Relaxed surfaces of Cu3PO4 (P-3m1)

Miller indices refer to the conventional cell with roughly a = 6.3 Å, c = 5.2 Å. A slab's termination, or an adsorbate's site, needn't be the most stable one. Unless it was free, the lattice is the bulk crystal's, which may come from another functional.

A (0001) slab (12 Cu, 16 O and 4 P atoms), relaxed in r2SCAN:
32
Lattice="6.3083 0 0 -3.1542 5.4631 0 0 0 22.577" pbc="T T F"
O 0 2.193 7.071
O -1.255 4.367 7.071
O 1.255 4.367 7.071
Cu 1.246 0.719 7.468
Cu 5.062 0.719 7.468
Cu 3.154 4.024 7.468
P 0 3.642 7.622
O 3.154 1.821 8.133
O 0 3.642 9.167
P 3.154 1.821 9.671
Cu 0 1.463 9.886
Cu -1.887 4.731 9.886
Cu 1.887 4.731 9.886
O 1.909 1.102 10.239
O 4.399 1.102 10.239
O 3.154 3.259 10.239
O 0 2.205 12.338
O -1.245 4.361 12.338
O 1.245 4.361 12.338
Cu 1.267 0.732 12.691
Cu 5.041 0.732 12.691
Cu 3.154 4 12.691
P 0 3.642 12.906
O 3.154 1.821 13.41
O 0 3.642 14.444
P 3.154 1.821 14.955
Cu 0 1.439 15.109
Cu -1.908 4.744 15.109
Cu 1.908 4.744 15.109
O 1.899 1.097 15.506
O 4.409 1.097 15.506
O 3.154 3.27 15.506
